Relaxed surfaces of PbMn2O6 (P-31m)

Miller indices refer to the conventional cell with roughly a = 5.0 Å, c = 4.7 Å. A slab's termination, or an adsorbate's site, needn't be the most stable one. Unless it was free, the lattice is the bulk crystal's, which may come from another functional.

A (10-12) slab (12 Mn, 36 O and 6 Pb atoms, net moment 4 μB), relaxed in r2SCAN+U:
54
Lattice="4.9342 0 0 0.0102 9.6953 0 0 0 26.3289" pbc="T T F"
O 3.095 6.634 6.578
O 1.831 8.977 7.113
Mn 2.25 7.45 7.613
O 3.897 0.893 7.932
Pb 2.468 3.701 8.037
O 0.959 6.673 8.26
O 1.468 1.727 8.411
Mn 2.434 0.224 8.726
O 3.208 8.081 8.903
O 4.32 3.172 9.197
Mn 4.852 1.387 9.399
O 0.817 9.404 9.674
O 1.591 4.527 9.97
Pb 0.017 7.508 10.223
O 3.278 0.806 10.286
O 4.034 5.557 10.398
Mn 0.035 3.914 10.782
O 0.652 2.167 11.037
O 1.851 6.947 11.218
Mn 2.48 5.177 11.465
O 3.383 3.573 11.772
O 4.017 8.351 11.98
Pb 2.434 1.627 12.144
O 0.912 4.605 12.318
O 1.558 9.334 12.535
Mn 2.466 7.705 12.832
O 3.18 5.974 13.037
O 4.201 1.007 13.292
Mn 4.925 8.972 13.497
O 0.899 7.343 13.794
O 1.535 2.377 14.011
Pb 0.013 5.354 14.185
O 3.374 8.326 14.349
O 3.998 3.408 14.557
Mn 4.901 1.805 14.864
O 0.596 0.034 15.111
O 1.795 4.814 15.292
Mn 2.411 3.067 15.547
O 3.347 1.424 15.931
O 4.103 6.175 16.043
Pb 2.44 9.169 16.106
O 0.855 2.455 16.359
O 1.64 7.273 16.655
Mn 2.529 5.594 16.93
O 3.061 3.809 17.132
O 4.184 8.596 17.426
Mn 0.013 6.758 17.603
O 0.979 5.254 17.918
O 1.488 0.308 18.069
Pb 4.913 3.281 18.292
O 3.485 6.088 18.397
Mn 0.207 9.227 18.716
O 0.626 7.7 19.216
O 4.286 0.348 19.751

A (0001) slab (12 Mn, 36 O and 6 Pb atoms), relaxed in r2SCAN+U:
54
Lattice="4.9342 0 0 0 8.5471 0 0 0 28.1502" pbc="T T F"
Pb 2.38 4.273 7.208
O 3.931 1.672 8.424
O 1.504 2.663 8.436
O 4.289 4.274 8.414
O 1.505 5.884 8.437
O 3.932 6.877 8.425
O 1.791 0 8.509
Mn 2.431 1.389 9.461
Mn 4.898 2.844 9.498
Mn 4.898 5.702 9.498
Mn 2.431 7.158 9.462
O 3.138 0 10.511
O 0.86 1.554 10.521
O 3.333 2.731 10.529
O 0.657 4.274 10.504
O 3.333 5.816 10.53
O 0.86 6.994 10.521
Pb 4.916 0 11.798
Pb 2.46 4.273 11.781
O 1.788 0 13.032
O 4.017 1.568 13.035
O 1.55 2.714 13.038
O 1.55 5.833 13.038
O 4.017 6.979 13.035
O 4.253 4.274 13.051
Mn 2.45 1.426 14.074
Mn 4.921 2.847 14.076
Mn 4.921 5.7 14.076
Mn 2.45 7.121 14.074
O 3.117 0 15.099
O 0.886 1.56 15.112
O 3.354 2.706 15.115
O 0.648 4.274 15.118
O 3.354 5.841 15.115
O 0.886 6.988 15.112
Pb 4.911 0 16.369
Pb 2.455 4.273 16.352
O 1.78 0 17.647
O 4.038 1.542 17.621
O 1.576 2.72 17.63
O 4.232 4.273 17.639
O 1.577 5.827 17.629
O 4.038 7.005 17.621
Mn 2.473 1.429 18.653
Mn 0.006 2.885 18.689
Mn 0.006 5.663 18.688
Mn 2.473 7.118 18.652
O 0.645 4.274 19.642
O 3.082 0 19.736
O 0.933 1.611 19.714
O 3.44 2.602 19.726
O 3.439 5.943 19.726
O 0.932 6.937 19.713
Pb 0.057 0 20.943

A (10-11) slab (16 Mn, 48 O and 8 Pb atoms), relaxed in r2SCAN+U:
72
Lattice="6.7375 0 0 3.1164 9.1808 0 0 0 26.0379" pbc="T T F"
O 2.346 2.628 7.195
O 7.272 7.219 7.195
O 6.967 0.95 7.398
O 5.157 5.54 7.398
O 3.898 0.666 7.914
Mn 1.955 1.009 7.855
O 2.087 5.256 7.914
Mn 6.882 5.6 7.855
Pb 5.486 2.121 8.39
O 6.935 3.776 8.405
Pb 3.676 6.711 8.39
O 5.124 8.367 8.405
Mn 2.07 3.559 8.714
Mn 6.997 8.149 8.714
O 3.938 3.539 9.142
O 8.865 8.129 9.142
O 1.811 1.798 9.456
O 6.738 6.388 9.456
O 5.922 1.366 10.356
O 4.112 5.957 10.356
O 2.014 4.242 10.528
O 6.941 8.832 10.528
Mn 3.862 4.188 10.911
Mn 8.789 8.778 10.911
O 5.731 3.94 11.147
O 3.921 8.53 11.147
Pb 2.325 0.908 11.463
Pb 7.252 5.499 11.463
O 3.822 2.491 11.72
O 8.749 7.082 11.72
Mn 5.681 2.25 11.983
Mn 3.87 6.84 11.983
O 0.807 2.264 12.308
O 5.734 6.854 12.308
O 5.465 0.477 12.577
O 3.655 5.067 12.577
O 2.786 0.138 13.461
O 7.713 4.729 13.461
O 5.634 2.941 13.73
O 3.823 7.532 13.73
Mn 7.497 2.956 14.055
Mn 5.687 7.546 14.055
O 2.619 2.714 14.318
O 7.546 7.304 14.318
Pb 4.116 4.297 14.575
Pb 9.043 8.887 14.575
O 0.71 1.265 14.891
O 5.637 5.856 14.891
Mn 2.579 1.018 15.127
Mn 7.506 5.608 15.127
O 4.427 0.963 15.51
O 2.617 5.554 15.51
O 7.256 3.839 15.682
O 5.446 8.43 15.682
O 4.63 3.407 16.582
O 2.819 7.998 16.582
O 2.503 1.667 16.896
O 7.43 6.257 16.896
Mn 4.371 1.646 17.324
Mn 2.561 6.237 17.324
O 6.243 1.429 17.633
Pb 7.692 3.085 17.648
O 4.433 6.02 17.633
Pb 5.882 7.675 17.648
O 2.543 4.539 18.124
O 7.47 9.13 18.124
Mn 4.486 4.196 18.183
Mn 9.413 8.786 18.183
O 6.211 4.256 18.64
O 4.401 8.846 18.64
O 4.095 2.577 18.843
O 9.022 7.167 18.843

A (11-22) slab (16 Mn, 48 O and 8 Pb atoms, net moment 1.8 μB), relaxed in r2SCAN+U with the first 27 atoms held:
72
Lattice="6.7226 0 0 0 8.5471 0 0 0 27.857" pbc="T T F"
O 3.47 4.274 12.093
O 3.297 1.563 12.249
O 3.297 6.984 12.249
Mn 4.663 2.846 12.396
Pb 1.301 4.274 12.396
Mn 4.663 5.701 12.396
O 6.028 1.563 12.543
O 6.028 6.984 12.543
O 5.855 4.274 12.698
O 1.663 0 13.773
O 1.49 2.71 13.928
O 1.49 5.837 13.928
Pb 6.217 0 14.075
Mn 2.856 1.427 14.075
Mn 2.856 7.12 14.075
O 4.221 2.71 14.222
O 4.221 5.837 14.222
O 4.048 0 14.378
O 6.578 4.274 15.453
O 6.406 1.563 15.608
O 6.406 6.984 15.608
Mn 1.048 2.846 15.755
Pb 4.41 4.274 15.755
Mn 1.048 5.701 15.755
O 2.414 1.563 15.902
O 2.414 6.984 15.902
O 2.241 4.274 16.057
Pb 6.628 1.072 6.776
O 2.072 2.376 7.21
O 4.947 2.588 7.16
Mn 3.556 1.36 7.544
O 4.738 8.44 7.525
O 4.784 5.75 7.639
O 0.497 4.247 8.526
Mn 4.884 7.098 8.748
Pb 5.044 4.024 8.819
O 0.212 1.59 8.905
Mn 1.66 5.707 8.946
O 0.152 7.014 8.899
Mn 1.626 2.815 8.984
O 2.859 4.228 9.13
O 3.027 7.126 9.127
O 2.929 1.475 9.303
O 5.245 8.452 10.303
O 5.148 5.85 10.429
O 5.117 2.696 10.542
Mn 6.483 1.435 10.688
O 1.093 2.742 10.842
Mn 6.574 7.068 10.767
Pb 3.037 8.539 10.816
O 1.157 5.815 10.93
O 0.92 0.007 11.065
O 4.797 0.001 17.17
O 4.583 2.732 17.29
O 4.581 5.816 17.285
Pb 2.625 0.004 17.543
Mn 5.985 1.419 17.482
Mn 5.983 7.13 17.48
O 0.619 2.701 17.567
O 0.616 5.845 17.57
O 0.436 -0.001 17.82
O 2.831 1.591 19.019
Mn 4.129 2.75 19.038
Mn 4.124 5.795 19.032
O 2.827 6.954 19.01
Pb 0.705 4.277 19.054
O 5.526 1.683 19.248
O 5.519 6.864 19.245
O 2.906 4.272 19.29
O 5.244 4.274 19.56
O 0.874 7.49 21.393
O 0.97 6.292 21.452
